Relaxed structures: Pnma BaCu2Se2(101) on P-3m1 MgI2(0001)

1 cell of BaCu2Se2(101) on 4 of MgI2(0001), with [010] along [11-20]; the film is strained by +0.3% and −0.5% in the plane and +0.2% along its normal. The learned potential PET-MAD placed the film on the substrate, for up to three pairs of terminations. DFT then relaxed up to 6 Å on each side of the interface, with the rest of the substrate held and the rest of the film rigid, and the same atoms of each slab alone.

The interface (16 Ba, 32 Cu, 24 I, 12 Mg and 32 Se atoms), relaxed in r2SCAN+rVV10:
116
Lattice="4.1553 0 0 0 14.3945 0 0 0 61.44" pbc="T T F"
I 2.075 1.196 6.859
I 4.152 4.794 6.859
I 2.075 8.393 6.859
I 4.152 11.992 6.859
Mg 2.073 3.593 8.513
Mg 4.15 7.192 8.513
Mg 2.073 10.79 8.513
Mg 4.15 14.389 8.513
I 4.151 2.395 10.173
I 2.073 5.993 10.173
I 4.151 9.592 10.173
I 2.073 13.191 10.173
I 2.078 1.2 13.694
I 0 4.798 13.694
I 2.078 8.397 13.694
I 0 11.995 13.694
Mg 0 0 15.359
Mg 2.078 3.599 15.359
Mg 0 7.197 15.359
Mg 2.078 10.796 15.359
I 0 2.399 17.025
I 2.078 5.998 17.025
I 0 9.596 17.025
I 2.078 13.195 17.025
I 2.03 1.167 20.518
I 4.104 4.799 20.53
I 2.034 8.34 20.524
I 4.116 11.963 20.468
Mg 2.037 10.759 22.149
Mg 2.022 3.564 22.164
Mg 4.107 7.203 22.212
Mg 4.11 14.336 22.169
I 4.094 2.399 23.835
I 4.115 9.587 23.836
I 2.037 13.122 23.807
I 2.022 5.958 23.885
Se 1.94 0.816 26.82
Se 4.013 7.44 27.088
Cu 4.017 1.738 27.516
Ba 1.933 4.942 27.576
Cu 4.011 9.538 28.181
Cu 1.934 8.086 28.28
Ba 4.012 13.161 28.618
Se 1.934 10.595 29.003
Cu 1.936 1.694 29.066
Se 4.011 3.189 29.477
Se 1.933 6.576 30.307
Cu 4.011 5.36 30.544
Se 1.933 14.357 30.815
Ba 4.01 8.801 31.247
Cu 1.933 11.779 31.201
Ba 1.935 2.882 32.127
Cu 4.011 14.325 32.08
Se 4.011 11.733 32.538
Cu 1.934 6.4 32.875
Se 4.01 5.139 33.093
Se 1.931 8.644 33.887
Se 4.011 1.204 34.18
Cu 4.009 10.009 34.374
Ba 1.932 12.94 34.667
Cu 4.008 3.56 35.008
Cu 1.932 1.772 35.489
Ba 4.009 6.792 35.836
Cu 1.929 9.715 36.125
Se 1.93 4.131 36.31
Se 4.008 11.09 36.607
Se 1.932 0.198 37.404
Cu 4.011 13.33 37.626
Se 1.932 7.995 37.955
Ba 4.009 2.451 38.372
Cu 1.933 5.404 38.416
Cu 4.011 8.006 39.218
Ba 1.935 10.957 39.264
Se 4.011 5.414 39.676
Cu 1.934 0.081 40.013
Se 4.01 13.215 40.23
Se 1.931 2.325 41.024
Se 4.011 9.279 41.318
Cu 4.009 3.69 41.512
Ba 1.932 6.621 41.805
Cu 4.008 11.635 42.145
Cu 1.932 9.848 42.626
Ba 4.009 0.473 42.973
Cu 1.929 3.396 43.262
Se 1.93 12.207 43.447
Se 4.008 4.771 43.744
Se 1.932 8.273 44.541
Cu 4.011 7.011 44.763
Se 1.932 1.676 45.093
Ba 4.009 10.526 45.509
Cu 1.933 13.48 45.553
Cu 4.011 1.687 46.355
Ba 1.935 4.638 46.402
Se 4.011 13.49 46.813
Cu 1.934 8.157 47.15
Se 4.01 6.896 47.368
Se 1.931 10.4 48.162
Se 4.011 2.96 48.455
Cu 4.009 11.765 48.649
Ba 1.932 0.302 48.942
Cu 4.008 5.316 49.283
Cu 1.932 3.651 49.672
Ba 4.006 8.545 50.056
Cu 1.931 11.398 50.429
Se 1.93 5.92 50.648
Se 4.011 12.851 50.892
Se 1.932 2.006 51.59
Cu 4.011 0.686 52.072
Se 1.924 9.745 52.308
Ba 4.01 4.233 52.563
Cu 1.934 7.062 53.111
Cu 3.996 8.795 53.152
Ba 1.939 12.642 53.445
Cu 1.934 1.316 53.875
Se 4.013 6.794 54.314
Se 4.013 0.439 54.633

The strained slab of Pnma BaCu2Se2(101) alone (16 Ba, 32 Cu and 32 Se atoms), relaxed in r2SCAN+rVV10:
80
Lattice="4.1553 0 0 0 14.3945 0 0 0 40.96" pbc="T T F"
Se 1.929 0.897 6.517
Se 4.003 7.447 6.852
Cu 4.007 1.757 7.268
Ba 1.925 4.954 7.407
Cu 4.002 9.531 7.972
Cu 1.925 8.086 8.068
Ba 4.003 13.182 8.384
Cu 1.927 1.674 8.816
Se 1.925 10.601 8.796
Se 4.003 3.182 9.267
Se 1.925 6.586 10.102
Cu 4.003 5.357 10.334
Se 1.926 14.367 10.586
Ba 4.003 8.814 11.034
Cu 1.926 11.784 10.983
Ba 1.927 2.896 11.909
Cu 4.004 14.34 11.862
Se 4.004 11.747 12.32
Cu 1.927 6.415 12.657
Se 4.003 5.154 12.874
Se 1.924 8.658 13.669
Se 4.004 1.218 13.962
Cu 4.001 10.023 14.156
Ba 1.925 12.954 14.449
Cu 4 3.574 14.79
Cu 1.925 1.787 15.271
Ba 4.002 6.806 15.618
Cu 1.921 9.729 15.906
Se 1.923 4.146 16.092
Se 4.001 11.105 16.389
Se 1.924 0.212 17.185
Cu 4.004 13.344 17.408
Se 1.925 8.01 17.737
Ba 4.001 2.465 18.154
Cu 1.925 5.418 18.198
Cu 4.004 8.021 18.999
Ba 1.927 10.971 19.046
Se 4.004 5.429 19.458
Cu 1.927 0.096 19.795
Se 4.003 13.229 20.012
Se 1.924 2.339 20.806
Se 4.004 9.293 21.1
Cu 4.001 3.704 21.294
Ba 1.925 6.635 21.587
Cu 4 11.65 21.927
Cu 1.925 9.862 22.408
Ba 4.002 0.487 22.755
Cu 1.921 3.41 23.044
Se 1.923 12.221 23.229
Se 4.001 4.786 23.526
Se 1.924 8.288 24.323
Cu 4.004 7.026 24.545
Se 1.925 1.691 24.875
Ba 4.001 10.541 25.291
Cu 1.925 13.494 25.335
Cu 4.004 1.702 26.137
Ba 1.927 4.652 26.184
Se 4.004 13.504 26.595
Cu 1.927 8.171 26.932
Se 4.003 6.91 27.149
Se 1.924 10.415 27.944
Se 4.004 2.974 28.237
Cu 4.001 11.78 28.431
Ba 1.925 0.316 28.724
Cu 4 5.331 29.065
Cu 1.925 3.666 29.454
Ba 3.999 8.559 29.838
Cu 1.924 11.413 30.211
Se 1.923 5.934 30.43
Se 4.004 12.866 30.674
Se 1.925 2.02 31.372
Cu 4.003 0.701 31.854
Se 1.917 9.76 32.09
Ba 4.002 4.247 32.345
Cu 1.927 7.076 32.893
Cu 3.989 8.809 32.934
Ba 1.931 12.656 33.227
Cu 1.927 1.33 33.657
Se 4.005 6.808 34.096
Se 4.006 0.453 34.414

The interface (16 Ba, 32 Cu, 24 I, 12 Mg and 32 Se atoms), relaxed in r2SCAN+rVV10:
116
Lattice="4.1553 0 0 0 14.3945 0 0 0 61.44" pbc="T T F"
I 2.075 1.196 6.966
I 4.152 4.794 6.966
I 2.075 8.393 6.966
I 4.152 11.992 6.966
Mg 2.073 3.593 8.62
Mg 4.15 7.192 8.62
Mg 2.073 10.79 8.62
Mg 4.15 14.389 8.62
I 4.151 2.395 10.28
I 2.073 5.993 10.28
I 4.151 9.592 10.28
I 2.073 13.191 10.28
I 2.078 1.2 13.801
I 0 4.798 13.801
I 2.078 8.397 13.801
I 0 11.995 13.801
Mg 0 0 15.466
Mg 2.078 3.599 15.466
Mg 0 7.197 15.466
Mg 2.078 10.796 15.466
I 0 2.399 17.132
I 2.078 5.998 17.132
I 0 9.596 17.132
I 2.078 13.195 17.132
I 2.03 1.242 20.532
I 4.105 11.909 20.544
I 4.103 4.787 20.675
I 2.026 8.37 20.757
Mg 4.104 0 22.132
Mg 2.026 10.813 22.25
Mg 2.024 3.583 22.348
Mg 4.098 7.108 22.425
I 2.022 13.208 23.755
I 4.102 2.304 23.947
I 2.018 5.964 24.045
I 4.1 9.601 24.109
Se 4.084 12.788 26.781
Se 4.066 4.692 27.013
Ba 2.001 10.434 27.64
Cu 2.009 13.536 27.598
Cu 4.041 6.718 28.123
Cu 1.986 4.961 28.192
Ba 4.055 2.124 28.724
Se 1.967 7.633 28.983
Cu 4.059 12.964 29.275
Se 1.974 14.337 29.802
Se 4.058 10.707 30.35
Se 1.977 3.841 30.651
Cu 1.979 9.326 30.852
Ba 4.051 6.432 31.226
Cu 1.976 1.605 31.639
Cu 4.053 3.183 32.007
Ba 1.978 12.569 32.358
Cu 4.053 9.647 32.647
Se 4.054 0.836 32.832
Se 1.977 8.271 33.129
Se 4.056 4.769 33.925
Cu 1.98 6.031 34.148
Se 4.056 11.366 34.477
Ba 1.978 2.516 34.894
Cu 4.057 13.957 34.938
Cu 1.98 11.355 35.739
Ba 4.059 8.405 35.786
Se 1.98 13.947 36.198
Cu 4.058 4.886 36.535
Se 1.979 6.147 36.752
Se 4.056 2.642 37.546
Se 1.98 10.083 37.84
Cu 1.977 1.277 38.034
Ba 4.056 12.741 38.327
Cu 1.976 7.726 38.667
Cu 4.056 9.514 39.148
Ba 1.978 4.494 39.495
Cu 4.053 1.571 39.784
Se 4.054 7.155 39.969
Se 1.977 0.196 40.266
Se 4.056 11.088 41.063
Cu 1.98 12.351 41.285
Se 4.056 3.291 41.614
Ba 1.978 8.835 42.031
Cu 4.057 5.882 42.075
Ba 4.059 0.329 42.924
Cu 1.98 3.28 42.877
Se 1.98 5.872 43.335
Cu 4.058 11.205 43.672
Se 1.979 12.466 43.889
Se 4.056 8.961 44.684
Se 1.98 2.007 44.977
Cu 1.977 7.596 45.171
Ba 4.056 4.665 45.464
Cu 1.976 14.045 45.805
Cu 4.056 1.438 46.286
Ba 1.978 10.813 46.633
Cu 4.053 7.89 46.922
Se 4.054 13.474 47.107
Se 1.977 6.515 47.404
Se 4.056 3.013 48.2
Cu 1.98 4.275 48.423
Se 4.056 9.61 48.752
Ba 1.978 0.76 49.169
Cu 4.057 12.201 49.213
Ba 4.058 6.657 50.014
Cu 1.98 9.614 50.078
Se 1.98 12.203 50.486
Cu 4.059 3.206 50.735
Se 1.98 4.444 50.966
Se 4.055 1.035 51.815
Cu 1.979 13.939 52.225
Se 1.979 8.446 52.274
Ba 4.055 11.029 52.667
Cu 1.976 5.921 52.985
Cu 4.056 7.406 53.1
Ba 1.978 2.808 53.667
Cu 4.058 14.037 53.826
Se 4.053 5.303 54.211
Se 1.982 13.124 54.527

The strained slab of Pnma BaCu2Se2(101) alone (16 Ba, 32 Cu and 32 Se atoms), relaxed in r2SCAN+rVV10:
80
Lattice="4.1553 0 0 0 14.3945 0 0 0 40.96" pbc="T T F"
Se 4.044 12.679 6.535
Se 4.038 4.685 6.751
Cu 1.967 13.482 7.38
Ba 1.965 10.451 7.676
Cu 1.96 5.062 7.83
Cu 4.039 6.645 8.005
Ba 4.041 2.188 8.616
Se 1.962 7.594 8.889
Cu 4.041 12.998 9.032
Se 1.963 14.311 9.608
Se 4.041 10.723 10.267
Se 1.963 3.802 10.57
Cu 1.963 9.292 10.769
Ba 4.04 6.404 11.118
Cu 1.963 1.562 11.516
Cu 4.041 3.162 11.909
Ba 1.964 12.555 12.243
Cu 4.039 9.632 12.532
Se 4.04 0.821 12.717
Se 1.963 8.256 13.014
Se 4.042 4.755 13.811
Cu 1.966 6.017 14.033
Se 4.042 11.351 14.363
Ba 1.963 2.501 14.78
Cu 4.043 13.943 14.823
Cu 1.966 11.34 15.625
Ba 4.045 8.39 15.672
Se 1.966 13.932 16.084
Cu 4.044 4.871 16.42
Se 1.965 6.132 16.638
Se 4.042 2.627 17.432
Se 1.966 10.068 17.725
Cu 1.963 1.262 17.919
Ba 4.042 12.726 18.212
Cu 1.962 7.711 18.553
Cu 4.042 9.499 19.034
Ba 1.964 4.479 19.381
Cu 4.039 1.556 19.67
Se 4.04 7.14 19.855
Se 1.963 0.181 20.152
Se 4.042 11.073 20.949
Cu 1.966 12.336 21.171
Se 4.042 3.276 21.5
Ba 1.963 8.82 21.917
Cu 4.043 5.867 21.961
Ba 4.045 0.314 22.809
Cu 1.966 3.265 22.763
Se 1.966 5.857 23.221
Cu 4.044 11.19 23.558
Se 1.965 12.451 23.775
Se 4.042 8.946 24.569
Se 1.966 1.992 24.863
Cu 1.963 7.581 25.057
Ba 4.042 4.651 25.35
Cu 1.962 14.03 25.69
Cu 4.042 1.423 26.172
Ba 1.964 10.798 26.518
Cu 4.039 7.875 26.807
Se 4.04 13.459 26.992
Se 1.963 6.5 27.289
Se 4.042 2.998 28.086
Cu 1.966 4.26 28.308
Se 4.042 9.595 28.638
Ba 1.963 0.745 29.055
Cu 4.043 12.186 29.098
Ba 4.044 6.642 29.9
Cu 1.966 9.599 29.964
Se 1.965 12.188 30.372
Cu 4.045 3.191 30.621
Se 1.966 4.429 30.851
Se 4.041 1.02 31.7
Cu 1.965 13.924 32.111
Se 1.965 8.431 32.16
Ba 4.041 11.014 32.552
Cu 1.962 5.906 32.871
Cu 4.042 7.391 32.986
Ba 1.964 2.793 33.553
Cu 4.043 14.022 33.712
Se 4.039 5.288 34.096
Se 1.968 13.109 34.413

The interface (16 Ba, 32 Cu, 24 I, 12 Mg and 32 Se atoms), relaxed in r2SCAN+rVV10:
116
Lattice="4.1553 0 0 0 14.3945 0 0 0 64" pbc="T T F"
I 2.075 1.196 7.565
I 4.152 4.794 7.565
I 2.075 8.393 7.565
I 4.152 11.992 7.565
Mg 2.073 3.593 9.219
Mg 4.15 7.192 9.219
Mg 2.073 10.79 9.219
Mg 4.15 14.389 9.219
I 4.151 2.395 10.88
I 2.073 5.993 10.88
I 4.151 9.592 10.88
I 2.073 13.191 10.88
I 2.078 1.2 14.4
I 0 4.798 14.4
I 2.078 8.397 14.4
I 0 11.995 14.4
Mg 0 0 16.066
Mg 2.078 3.599 16.066
Mg 0 7.197 16.066
Mg 2.078 10.796 16.066
I 0 2.399 17.731
I 2.078 5.998 17.731
I 0 9.596 17.731
I 2.078 13.195 17.731
I 2.066 1.179 21.121
I 4.142 4.851 21.188
I 2.064 8.393 21.292
I 4.143 11.986 21.269
Mg 4.144 0.079 22.791
Mg 2.063 3.615 22.832
Mg 2.065 10.756 22.931
Mg 4.141 7.168 22.974
I 4.14 2.42 24.413
I 2.067 13.206 24.533
I 2.063 5.975 24.609
I 4.143 9.605 24.645
Se 2.056 1.66 27.397
Cu 4.134 1.078 28.161
Ba 2.054 12.764 28.172
Se 4.131 10.339 28.868
Cu 2.053 9.155 29.064
Se 2.051 6.793 29.696
Se 4.134 14.215 30.276
Ba 2.056 2.538 30.525
Cu 4.128 5.883 30.457
Cu 4.127 11.837 30.864
Cu 2.057 13.614 31.468
Ba 4.131 8.732 31.766
Cu 2.053 5.836 32.007
Se 2.051 11.271 32.227
Se 4.133 4.324 32.389
Se 2.054 0.869 33.305
Cu 4.133 2.131 33.527
Se 2.054 7.466 33.856
Cu 2.055 10.057 34.317
Ba 4.131 13.01 34.273
Cu 4.133 7.454 35.119
Ba 2.057 4.504 35.166
Se 4.133 10.047 35.577
Cu 2.057 0.985 35.914
Se 4.133 2.246 36.131
Se 2.054 13.136 36.925
Se 4.133 6.182 37.219
Cu 4.131 11.771 37.413
Ba 2.054 8.84 37.706
Cu 4.13 3.826 38.046
Cu 2.054 5.613 38.528
Ba 4.131 0.593 38.874
Cu 2.051 12.065 39.163
Se 2.053 3.254 39.349
Se 4.13 10.69 39.645
Se 2.054 7.188 40.442
Cu 4.133 8.45 40.664
Se 2.054 13.784 40.994
Ba 4.131 4.935 41.411
Cu 2.055 1.981 41.454
Ba 2.057 10.823 42.303
Cu 4.133 13.773 42.256
Se 4.133 1.971 42.715
Cu 2.057 7.304 43.052
Se 4.133 8.565 43.269
Se 2.054 5.06 44.063
Se 4.133 12.501 44.356
Cu 4.131 3.695 44.55
Ba 2.054 0.765 44.843
Cu 4.13 10.145 45.184
Cu 2.054 11.932 45.665
Ba 4.131 6.912 46.012
Cu 2.051 3.99 46.301
Se 2.053 9.573 46.486
Se 4.13 2.614 46.783
Se 2.054 13.507 47.58
Cu 4.133 0.374 47.802
Se 2.054 5.709 48.131
Ba 4.131 11.253 48.548
Cu 2.055 8.3 48.592
Ba 2.057 2.747 49.441
Cu 4.133 5.698 49.394
Se 4.133 8.29 49.852
Cu 2.057 13.623 50.189
Se 4.133 0.49 50.406
Se 2.053 11.453 51.339
Se 4.133 4.48 51.492
Cu 4.127 9.96 51.66
Ba 2.054 7.034 51.918
Cu 4.126 2.125 52.21
Cu 2.053 3.939 52.827
Cu 2.048 9.902 53.251
Ba 4.129 13.231 53.256
Se 2.052 1.529 53.434
Se 4.128 8.952 53.973
Cu 4.132 6.606 54.614
Se 2.053 5.418 54.847
Ba 4.13 2.999 55.48
Cu 2.058 0.325 55.586
Se 4.136 14.23 56.456

The strained slab of Pnma BaCu2Se2(101) alone (16 Ba, 32 Cu and 32 Se atoms), relaxed in r2SCAN+rVV10:
80
Lattice="4.1553 0 0 0 14.3945 0 0 0 43.2" pbc="T T F"
Se 2.052 1.545 7.016
Cu 4.13 1.051 7.829
Ba 2.051 12.765 7.968
Se 4.13 10.343 8.631
Cu 2.052 9.162 8.845
Se 2.052 6.804 9.468
Se 4.126 14.23 10.02
Ba 2.05 2.519 10.199
Cu 4.13 5.887 10.216
Cu 4.133 11.851 10.632
Cu 2.048 13.619 11.224
Ba 4.13 8.733 11.52
Cu 2.051 5.818 11.764
Se 2.054 11.276 11.976
Se 4.128 4.305 12.115
Se 2.052 0.873 13.049
Cu 4.132 2.135 13.271
Se 2.053 7.47 13.601
Ba 4.129 13.014 14.018
Cu 2.053 10.061 14.061
Ba 2.055 4.508 14.91
Cu 4.132 7.459 14.863
Se 4.131 10.051 15.322
Cu 2.055 0.989 15.659
Se 4.131 2.25 15.876
Se 2.052 13.14 16.67
Se 4.132 6.186 16.963
Cu 4.129 11.775 17.157
Ba 2.053 8.845 17.45
Cu 4.128 3.83 17.791
Cu 2.053 5.617 18.272
Ba 4.13 0.597 18.619
Cu 2.049 12.069 18.908
Se 2.051 3.258 19.093
Se 4.129 10.694 19.39
Se 2.052 7.192 20.187
Cu 4.132 8.454 20.409
Se 2.053 13.789 20.738
Cu 2.053 1.985 21.199
Ba 4.129 4.939 21.155
Ba 2.055 10.827 22.048
Cu 4.132 13.777 22.001
Se 4.131 1.975 22.459
Cu 2.055 7.308 22.796
Se 4.131 8.569 23.013
Se 2.052 5.064 23.807
Se 4.132 12.505 24.101
Cu 4.129 3.7 24.295
Ba 2.053 0.769 24.588
Cu 4.128 10.149 24.928
Cu 2.053 11.936 25.41
Ba 4.13 6.916 25.756
Cu 2.049 3.994 26.045
Se 2.051 9.577 26.231
Se 4.129 2.618 26.527
Se 2.052 13.511 27.324
Cu 4.132 0.378 27.547
Se 2.053 5.713 27.876
Cu 2.053 8.304 28.336
Ba 4.129 11.258 28.293
Cu 4.132 5.702 29.138
Ba 2.055 2.751 29.185
Se 4.131 8.294 29.597
Cu 2.055 13.627 29.934
Se 4.131 0.494 30.151
Se 2.051 11.457 31.084
Se 4.132 4.484 31.236
Cu 4.126 9.964 31.404
Ba 2.052 7.038 31.662
Cu 4.125 2.129 31.954
Cu 2.051 3.943 32.571
Cu 2.046 9.907 32.995
Ba 4.127 13.235 33
Se 2.05 1.533 33.178
Se 4.126 8.956 33.718
Cu 4.13 6.61 34.358
Se 2.051 5.422 34.592
Ba 4.128 3.003 35.224
Cu 2.056 0.329 35.33
Se 4.135 14.234 36.2
